Relaxed surfaces of La2Ga4O9 (Pbam)

Miller indices refer to the conventional cell with roughly a = 7.8 Å, b = 8.8 Å, c = 6.0 Å. A slab's termination, or an adsorbate's site, needn't be the most stable one. Unless it was free, the lattice is the bulk crystal's, which may come from another functional.

A (121) slab (32 Ga, 16 La and 72 O atoms), relaxed in r2SCAN with the first 49 atoms held:
120
Lattice="9.7221 0 0 -2.6212 12.7752 0 0 0 28.1802" pbc="T T F"
O 5.175 2.746 11.769
Ga 7.08 3.362 11.782
Ga 5.728 9.709 11.82
O 8.841 4.142 11.94
La 0.938 7.274 11.922
Ga 2.177 1.023 11.99
O -1.604 12.363 11.969
O 5.949 0.007 12.283
La 8.319 0.214 12.547
Ga 2.641 11.085 12.507
O 1.311 2.484 12.598
La 4.024 4.754 12.649
O 5.755 7.935 12.585
O 3.967 9.808 12.61
Ga 7.081 6.658 12.688
O 6.394 4.961 12.912
Ga 0.444 3.945 13.205
O 1.604 5.38 13.226
O 3.502 0.826 13.255
La -0.938 10.469 13.273
Ga 5.263 1.606 13.413
O 7.168 2.222 13.426
Ga 3.995 8.034 13.375
O 6.414 10.717 13.498
O 1.482 10.999 13.94
O 2.089 8.002 13.99
O 7.947 7.156 14.19
O 4.69 3.314 14.441
O 4.082 6.311 14.39
O -0.242 3.596 14.882
Ga 2.177 6.278 15.005
O -0.996 12.091 14.954
Ga 0.909 12.707 14.967
O 5.291 0.711 15.125
La 7.11 3.843 15.108
O 4.568 8.933 15.154
Ga 5.727 10.368 15.175
O -0.222 9.352 15.468
Ga -0.909 7.654 15.692
La 2.148 9.559 15.732
La 0.474 1.324 15.834
O 2.205 4.504 15.771
O 0.416 6.378 15.795
O 4.861 11.829 15.783
Ga 3.53 3.228 15.873
O 2.843 1.53 16.097
Ga 6.616 0.514 16.391
O 7.776 1.949 16.411
O 7.053 10.171 16.44
O 2.382 1.578 7.634
O 7.218 0.657 8.486
O -0.688 6.175 8.582
O 2.793 6.929 8.562
O 6.947 10.202 8.616
La 4.791 11.004 8.676
La 2.214 3.43 8.752
Ga 2.023 0.365 8.887
O 4.568 3.44 8.91
Ga 1.01 6.844 8.901
O -0.13 3.153 9.095
Ga 5.703 4.735 9.202
O 0.218 0.255 9.31
Ga 8.629 1.582 9.264
O 5.542 6.486 9.313
La 7.533 8.073 9.422
O -0.362 11.39 9.397
O 2.532 11.391 9.4
O 0.529 8.535 9.564
Ga 1.095 10.327 9.845
La 5.391 1.111 9.927
Ga 3.994 7.419 9.894
O 7.191 4.254 10.038
Ga -0.674 4.773 10.032
O 4.915 8.989 10.03
Ga -2.181 11.262 10.126
O 2.854 1.375 10.298
O 1.127 5.47 10.291
O 7.683 1.716 10.875
O 5.653 11.436 10.853
O 7.62 9.688 11.254
O -1.395 6.885 11.354
O 3.373 6.969 11.624
O 1.203 10.119 11.668
Ga 0.376 4.568 16.373
La 5.208 6.963 16.369
Ga -0.922 10.88 16.484
O 0.921 11.543 16.679
O 4.927 4.096 16.842
O 2.854 7.343 16.909
O 8.287 4.7 17.178
O 7.658 7.57 17.165
O 0.529 3.005 17.545
O 1.165 0.044 17.782
O 5.142 8.642 18.034
O 5.964 0.131 18.1
Ga 8.329 3.073 18.241
Ga 6.943 9.248 18.176
La 3.581 0.437 18.278
O -1.103 10.201 18.35
Ga 5.063 3.899 18.649
Ga 2.337 7.168 18.685
Ga 6.815 12.41 18.713
O 6.559 2.823 19.049
O 1.54 5.569 19.016
O 5.5 5.684 19.018
La -1.2 6.303 19.013
O 0.706 8.058 19.016
O 8.642 1.213 19.136
O 3.654 2.762 19.143
Ga 0.41 9.785 19.148
O 6.11 10.884 19.187
Ga 5.242 7.438 19.528
Ga 6.806 1.062 19.552
O 1.502 11.083 19.594
La 1.417 3.543 19.653
La 3.846 10.614 19.72
O -0.776 4.102 19.759
O 6.977 8.022 19.827
O 3.501 7.895 19.987
O 3.921 12.552 20.758
